Relaxed structures: Ta5NbRu6

One point defect at a time was put into Ta5NbRu6: Ru vacancy (next to 2 Nb, 5 Ru and 6 Ta); Ta vacancy (site 1 of 3). The perfect cell has 24 atoms. Its lattice was held, and the atoms relaxed.

Ta5NbRu6 (C2/m), relaxed in r2SCAN (VASP):
{"group": "C2/m", "cell": {"a": 8.141, "b": 12.699, "c": 4.327, "beta": 122.11}, "sites": [["Nb", "2d", 0, 0.5, 0.5], ["Ru", "4i", 0.2159, 0, 0.7161], ["Ru", "8j", 0.2281, 0.1681, 0.2281], ["Ta", "2a", 0, 0, 0], ["Ta", "4g", 0, 0.3557, 0], ["Ta", "4h", 0, 0.1817, 0.5]]}

Ta5NbRu6 (C2/m), relaxed in PBEsol (VASP):
{"group": "C2/m", "cell": {"a": 8.096, "b": 12.617, "c": 4.291, "beta": 122.01}, "sites": [["Nb", "2d", 0, 0.5, 0.5], ["Ru", "4i", 0.2164, 0, 0.7166], ["Ru", "8j", 0.2287, 0.1678, 0.2288], ["Ta", "2a", 0, 0, 0], ["Ta", "4g", 0, 0.3552, 0], ["Ta", "4h", 0, 0.1822, 0.5]]}

A neutral Ru vacancy (next to 2 Nb, 5 Ru and 6 Ta) in Ta5NbRu6 (C2/m), 24-atom cell, relaxed in r2SCAN (VASP):
23
Lattice="-2.1634 -3.4477 -6.3496 2.1634 3.4477 -6.3496 4.3268 -6.8955 0" pbc="T T T"
Ta 2.253 -3.348 -10.839
Ru 4.337 -5.384 -10.588
Ru -0.002 -1.721 -10.561
Ta -0.018 -3.498 -8.571
Ta 4.349 -3.417 -8.648
Ru 2.183 -4.918 -8.533
Ru 2.164 -1.792 -8.467
Ta 4.228 -6.895 -8.208
Nb 2.193 -6.864 -6.35
Ru 4.309 -4.937 -6.35
Ta 2.12 -3.482 -6.35
Ru -0.01 -2.011 -6.35
Ru 4.328 -1.898 -6.35
Nb 2.111 -0.003 -6.35
Ta 2.208 3.333 -6.35
Ta 4.228 -6.895 -4.491
Ru 2.183 -4.918 -4.166
Ru 2.164 -1.792 -4.233
Ta -0.018 -3.498 -4.128
Ta 4.349 -3.417 -4.051
Ru 4.337 -5.384 -2.111
Ru -0.002 -1.721 -2.138
Ta 2.253 -3.348 -1.86

A neutral Ru vacancy (next to 2 Nb, 5 Ru and 6 Ta) in Ta5NbRu6 (C2/m), 24-atom cell, relaxed in PBEsol (VASP):
23
Lattice="-2.1456 -3.4324 -6.3083 2.1456 3.4324 -6.3083 4.2912 -6.8648 0" pbc="T T T"
Ta 2.171 -3.313 -10.809
Ru 4.29 -5.32 -10.539
Ru -0.016 -1.631 -10.479
Ta -0.006 -3.461 -8.578
Ta 4.3 -3.409 -8.59
Ru 2.165 -4.963 -8.472
Ru 2.15 -1.851 -8.395
Ta 4.263 -6.848 -8.155
Nb 2.181 -6.849 -6.308
Ru 4.285 -4.911 -6.308
Ta -2.063 -3.543 -6.308
Ta 2.067 -3.521 -6.308
Ru 0 -1.982 -6.308
Ru 4.29 -1.93 -6.308
Nb 2.105 0.002 -6.308
Ta 4.263 -6.848 -4.462
Ru 2.15 -1.851 -4.222
Ru 2.165 -4.963 -4.144
Ta -0.006 -3.461 -4.038
Ta 4.3 -3.409 -4.026
Ru 4.29 -5.32 -2.077
Ru -0.016 -1.631 -2.138
Ta 2.171 -3.313 -1.807

A neutral Ta vacancy (site 1 of 3) in Ta5NbRu6 (C2/m), 24-atom cell, relaxed in r2SCAN (VASP):
{"group": "C2/m", "cell": {"a": 8.141, "b": 12.699, "c": 8.141, "beta": 115.79}, "sites": [["Nb", "4i", 0.2367, 0.5, 0.2421], ["Ru", "4i", 0.1267, 0, 0.3745], ["Ru", "4i", 0.1436, 0.5, 0.8635], ["Ru", "8j", 0.1148, 0.3318, 0.3853], ["Ru", "8j", 0.1236, 0.1679, 0.8746], ["Ta", "2d", 0, 0.5, 0.5], ["Ta", "4g", 0, 0.3457, 0], ["Ta", "4h", 0, 0.1601, 0.5], ["Ta", "8j", 0.2344, 0.1682, 0.2342]]}

A neutral Ta vacancy (site 1 of 3) in Ta5NbRu6 (C2/m), 24-atom cell, relaxed in PBEsol (VASP):
{"group": "C2/m", "cell": {"a": 8.096, "b": 12.617, "c": 8.096, "beta": 115.98}, "sites": [["Nb", "4i", 0.2414, 0.5, 0.2507], ["Ru", "4i", 0.1304, 0, 0.3634], ["Ru", "4i", 0.1432, 0.5, 0.8669], ["Ru", "8j", 0.1155, 0.3315, 0.3851], ["Ru", "8j", 0.1206, 0.167, 0.8778], ["Ta", "2d", 0, 0.5, 0.5], ["Ta", "4g", 0, 0.3478, 0], ["Ta", "4h", 0, 0.1547, 0.5], ["Ta", "8j", 0.2394, 0.1707, 0.236]]}
